Relaxed crystal structures

SrBi2O6 (P-31m), relaxed in PBEsol:
{"group": "P-31m", "cell": {"a": 5.571, "c": 5.342}, "sites": [["Sr", "1a", 0, 0, 0], ["Bi", "2d", "1/3", "2/3", 0.5], ["O", "6k", 0.3696, 0, 0.2803]]}
